Relaxed point defects in ZnIn2SnAs4 (I-42m)

Each is one defect in a periodic cell, named by the atoms that it adds and removes. Nearby atoms may have rearranged, and its site needn't be the most stable one. Unless it was free, the lattice is the bulk crystal's, which may come from another functional.

Sn in place of one In atom (As64In31Sn17Zn16, charge +1), relaxed in r2SCAN:
128
Lattice="11.9684 11.9684 0 -11.9684 11.9684 0 0 11.9684 12.0068" pbc="T T T"
Zn 0.032 6.005 -0.001
Sn -2.989 8.982 0.004
Zn -5.978 11.981 0.002
Zn 0.003 11.982 0.002
Sn -2.988 14.964 0.004
Sn 2.99 14.958 0.004
Zn -0.001 17.96 0.002
Sn 2.991 20.939 0.003
As -1.43 4.558 1.437
As -4.545 7.413 1.432
As 1.439 7.434 1.439
As -7.411 10.539 1.424
As -1.427 10.544 1.429
As 4.558 10.539 1.432
As -10.524 13.398 1.438
As -4.542 13.4 1.436
As 1.435 13.402 1.439
As 7.407 13.4 1.442
As -7.395 16.522 1.431
As -1.424 16.521 1.431
As 4.555 16.523 1.426
As -4.545 19.384 1.441
As 1.438 19.378 1.437
As -1.425 22.492 1.43
In 3.011 6.001 2.973
In 0.001 8.99 3.002
In 5.982 8.971 3
In 8.962 11.943 2.975
In -2.989 11.969 3.005
In 2.99 11.966 2.999
In -5.969 14.954 3.003
In -0.001 14.957 3.002
In 5.966 14.959 3.002
In -2.987 17.946 3
In 2.993 17.944 3.004
In 8.957 17.966 3.032
In -0.004 20.923 3.001
In 5.983 20.94 3.005
In 3.013 23.916 3.03
Sn 0 26.923 3.003
As -1.566 7.562 4.574
As -4.428 10.411 4.564
As 1.556 10.414 4.568
As -7.535 13.528 4.574
As -1.565 13.532 4.574
As 4.412 13.529 4.576
As -10.412 16.402 4.56
As -4.423 16.393 4.567
As 1.555 16.391 4.565
As 7.523 16.395 4.566
As -7.553 19.511 4.582
As -1.567 19.509 4.578
As 4.417 19.513 4.572
As -4.427 22.378 4.572
As 1.555 22.363 4.564
As -1.57 25.494 4.576
Zn -2.996 8.995 6.007
Zn 2.99 8.993 6.003
Sn -0.003 11.973 6.002
Sn 5.978 11.971 6.003
Zn -2.99 14.969 6.003
Zn 2.99 14.974 6.001
Zn 8.966 15.006 6.01
Sn -5.98 17.949 6.003
Sn 0.002 17.951 6.002
Sn 5.977 17.961 6.013
Sn 11.938 17.969 6.019
Zn -2.991 20.949 6.004
Zn 2.998 20.949 6.006
Sn 0.028 23.921 6.022
Sn 5.991 23.932 6.013
Zn 3.001 26.908 6.006
As -1.553 10.41 7.44
As -4.417 13.532 7.434
As 1.568 13.53 7.428
As -7.548 16.393 7.433
As -1.556 16.393 7.438
As 4.426 16.391 7.442
As -10.4 19.51 7.43
As -4.42 19.511 7.435
As 1.564 19.514 7.43
As 7.55 19.518 7.432
As -7.539 22.376 7.443
As -1.559 22.377 7.443
As 4.428 22.375 7.441
As -4.412 25.495 7.425
As 1.568 25.5 7.444
As -1.558 28.362 7.455
In 2.987 11.966 9
In 0.004 14.958 8.991
In -2.99 17.946 9.002
In 2.997 17.959 8.999
In 8.966 17.957 9.012
In -5.982 20.939 9.006
In 0.006 20.935 9.01
In 5.986 20.943 9.006
In 11.966 20.945 9.008
In -2.993 23.935 9.011
In 3 23.928 9.012
In 8.97 23.926 9
In -5.977 26.931 9.003
In 0.002 26.925 9.019
In 5.981 26.922 9.003
In 2.989 29.912 9.009
As -1.434 13.401 10.558
As -4.553 16.522 10.58
As 1.427 16.526 10.567
As -7.42 19.383 10.567
As -1.438 19.376 10.58
As 4.551 19.386 10.57
As -10.538 22.511 10.585
As -4.558 22.504 10.579
As 1.425 22.509 10.578
As 7.411 22.506 10.579
As -7.422 25.365 10.57
As -1.437 25.368 10.573
As 4.549 25.371 10.572
As -4.557 28.489 10.582
As 1.427 28.49 10.582
As -1.433 31.352 10.57
Sn 3.009 14.991 11.991
Zn -5.986 17.959 12.005
Zn 5.991 17.969 12.004
Sn 8.972 20.939 12.002
Sn 2.999 20.954 12
Zn 5.98 23.942 12.003
Zn 11.939 23.939 11.998
Sn 8.963 26.901 11.996

In in place of one Sn atom (As64In33Sn15Zn16, charge -1), relaxed in r2SCAN:
128
Lattice="11.9684 11.9684 0 -11.9684 11.9684 0 0 11.9684 12.0068" pbc="T T T"
Sn -2.994 2.996 0.004
Zn -5.983 5.994 0.001
Zn -0.001 5.993 0
Zn 5.985 5.991 0
Zn -11.966 11.979 0.014
Zn -5.983 11.976 0.001
Zn 5.985 11.976 -0.001
Sn -8.982 14.952 0.01
Sn 2.996 14.962 -0.001
Zn 0.002 17.961 0.001
Sn -2.985 20.949 0.009
Sn 2.996 20.943 0.007
As -1.422 4.555 1.426
As -4.547 7.416 1.441
As 1.439 7.413 1.437
As -7.408 10.542 1.427
As -1.426 10.535 1.426
As 4.557 10.533 1.428
As -4.548 13.402 1.438
As 1.436 13.399 1.433
As 7.417 13.397 1.431
As -7.411 16.518 1.432
As -1.429 16.52 1.428
As 4.558 16.522 1.432
As -4.548 19.384 1.438
As 1.433 19.382 1.434
As -1.427 22.506 1.442
As -10.533 13.4 1.454
In -0.004 8.968 3
In -2.994 11.959 2.998
In 2.996 11.968 2.999
In 8.99 11.995 3.014
In -5.992 14.948 3.01
In 0.002 14.958 2.999
In 5.989 14.957 3.001
In -8.98 17.94 3.009
In 8.979 17.943 3.001
In -2.987 17.951 3.007
In 2.992 17.952 3
In -5.981 20.944 3.007
In 5.976 20.94 3.001
In 0.029 20.954 3.015
In 2.977 23.899 3.019
In -0.033 26.91 3.019
As -1.563 7.54 4.577
As -4.432 10.407 4.568
As 1.556 10.408 4.564
As -7.561 13.525 4.576
As -1.565 13.527 4.571
As 4.423 13.529 4.576
As -10.413 16.379 4.568
As -4.432 16.394 4.566
As 1.554 16.395 4.568
As 7.539 16.393 4.57
As -7.548 19.51 4.574
As -1.565 19.522 4.57
As 4.419 19.511 4.578
As -4.418 22.378 4.563
As 1.556 22.37 4.574
As -1.57 25.498 4.579
Zn -2.993 8.983 6.003
Zn 2.995 8.984 6.005
Sn 0.001 11.968 6.005
Zn -2.993 14.971 6.002
Zn 2.994 14.972 6.004
Zn 8.989 14.957 5.978
Sn -5.983 17.954 6.015
Sn -0.001 17.964 6.003
Sn 5.985 17.952 5.995
Zn -2.98 20.965 6.024
Zn 2.981 20.963 5.978
Sn -5.972 23.937 6.004
In 0.001 23.938 6.005
Sn 5.973 23.935 6.006
Zn 2.987 26.929 6.033
Sn 0.002 29.909 6.006
As -1.555 10.407 7.444
As -4.42 13.528 7.432
As 1.566 13.529 7.436
As -7.536 16.395 7.441
As -1.556 16.396 7.44
As 4.432 16.393 7.442
As -10.401 19.509 7.434
As -4.417 19.515 7.429
As 1.564 19.522 7.435
As 7.549 19.508 7.434
As -7.536 22.378 7.44
As -1.556 22.372 7.434
As 4.419 22.375 7.444
As -4.406 25.494 7.435
As 1.573 25.498 7.428
As -1.551 28.347 7.442
In -0.003 14.959 9.008
In -2.993 17.955 9.006
In 2.985 17.951 8.999
In -5.975 20.943 9.007
In 5.981 20.942 9
In -0.031 20.953 8.991
In -8.974 23.929 9.009
In -2.977 23.898 8.991
In 8.973 23.934 9.009
In 2.979 23.961 8.991
In -5.976 26.917 9
In 0.037 26.909 8.991
In 5.982 26.922 9.008
In -2.986 29.907 9
In 2.992 29.912 9.01
In 0.006 32.906 9.009
As -1.436 13.4 10.574
As -4.557 16.522 10.575
As 1.429 16.52 10.58
As -7.418 19.387 10.568
As -1.432 19.381 10.574
As 4.547 19.382 10.569
As -10.541 22.506 10.583
As -4.559 22.51 10.583
As 1.428 22.504 10.564
As 7.411 22.5 10.579
As -7.419 25.37 10.571
As -1.434 25.367 10.554
As 4.552 25.364 10.575
As -4.555 28.486 10.577
As 1.425 28.491 10.584
As -1.438 31.351 10.571
Sn -2.995 20.942 12.004
Sn 2.986 20.948 12
Zn 0 23.944 11.992
Sn -2.985 26.92 12

Zn in place of one In atom (As64In31Sn16Zn17, charge -1), relaxed in r2SCAN:
128
Lattice="11.9684 11.9684 0 -11.9684 11.9684 0 0 11.9684 12.0068" pbc="T T T"
Sn -2.956 3.014 0.037
Zn -5.978 5.997 -0.001
Zn -0.039 5.956 0.039
Zn 5.98 5.99 0.002
Sn -8.973 8.985 0
Sn 2.982 8.969 0.011
Zn -11.931 12.021 0.047
Zn 5.99 11.982 0.003
Sn -9.015 14.936 0.042
Sn -2.982 20.952 0.009
As -4.538 7.409 1.445
As 1.432 7.399 1.441
As -7.421 10.549 1.438
As -1.427 10.533 1.429
As 4.558 10.536 1.428
As -4.551 13.403 1.437
As 1.438 13.4 1.436
As 7.433 13.398 1.434
As -7.424 16.524 1.427
As -1.426 16.523 1.428
As 4.562 16.52 1.43
As -4.547 19.386 1.435
As 1.437 19.391 1.439
As -1.424 22.52 1.433
As -1.343 4.458 1.513
As -10.622 13.496 1.536
Zn 0 2.998 2.998
In -2.944 5.945 2.969
In -5.986 8.973 2.997
In -0.005 8.957 3.003
In -9.02 12.002 2.975
In -2.993 11.963 2.999
In 2.997 11.964 3.004
In -6.001 14.96 2.999
In 0 14.957 3.002
In 6.001 14.954 3
In -9.012 17.903 3.032
In -2.992 17.952 3.004
In 2.997 17.952 3
In -5.984 20.941 3.006
In 0.004 20.959 3.005
In -2.952 23.98 3.03
As -10.503 16.305 4.478
As -1.462 25.585 4.476
As -1.565 7.53 4.576
As -4.428 10.408 4.567
As 1.554 10.406 4.565
As -7.562 13.531 4.572
As -1.566 13.529 4.575
As 4.425 13.531 4.573
As -4.433 16.393 4.564
As 1.558 16.394 4.567
As 7.558 16.392 4.56
As -7.557 19.503 4.566
As -1.562 19.518 4.574
As 4.422 19.513 4.578
As -4.418 22.391 4.556
As 1.561 22.389 4.57
Zn -2.985 8.979 6
Zn 2.995 8.981 6.002
Sn -5.989 11.977 5.996
Sn 0.004 11.97 6.009
Zn -9.015 15.006 5.96
Zn -2.993 14.974 6.005
Zn 2.996 14.968 6.006
Sn -11.94 17.917 5.965
Sn 5.994 17.943 5.996
Sn -5.989 17.956 6.005
Sn -0.001 17.955 6.008
Zn -2.992 20.964 6.002
Zn 2.991 20.959 6.003
Sn -5.976 23.937 6.006
Sn -0.018 23.977 5.964
Zn -2.945 26.902 5.954
As -1.556 10.41 7.444
As -4.418 13.529 7.434
As 1.566 13.532 7.44
As -7.547 16.387 7.43
As -1.555 16.393 7.447
As 4.431 16.394 7.443
As -10.407 19.506 7.421
As -4.416 19.515 7.431
As 1.569 19.512 7.438
As 7.551 19.511 7.432
As -7.541 22.38 7.44
As -1.546 22.39 7.426
As 4.433 22.379 7.442
As -4.406 25.508 7.419
As 1.57 25.501 7.418
As -1.553 28.358 7.422
In -2.985 11.973 9.015
In -5.981 14.963 9.006
In 0.002 14.958 9.023
In 2.986 17.938 9.017
In -8.976 17.951 8.995
In -2.997 17.95 9.013
In -11.958 20.941 9.004
In -5.983 20.942 9.003
In -0.005 20.943 9.002
In 5.988 20.94 9.006
In -8.974 23.933 9.016
In -2.993 23.932 8.993
In 2.983 23.938 8.997
In -5.982 26.918 9.006
In 0.002 26.926 8.987
In -2.981 29.91 8.995
As -1.432 13.399 10.585
As -4.548 16.516 10.589
As 1.424 16.521 10.595
As -7.421 19.386 10.568
As -1.432 19.379 10.577
As 4.546 19.387 10.571
As -10.549 22.517 10.591
As -4.556 22.508 10.574
As 1.428 22.503 10.576
As 7.415 22.505 10.579
As -7.431 25.378 10.582
As -1.434 25.37 10.561
As 4.547 25.368 10.566
As -4.555 28.492 10.574
As 1.426 28.491 10.571
As -1.436 31.355 10.567
Sn -2.996 20.941 12.005
Zn -5.99 23.946 12.004
Zn -0.002 23.945 12.003
Sn -2.992 26.927 12.003
Sn 2.993 26.932 12.004
Zn 0.004 29.934 12.005
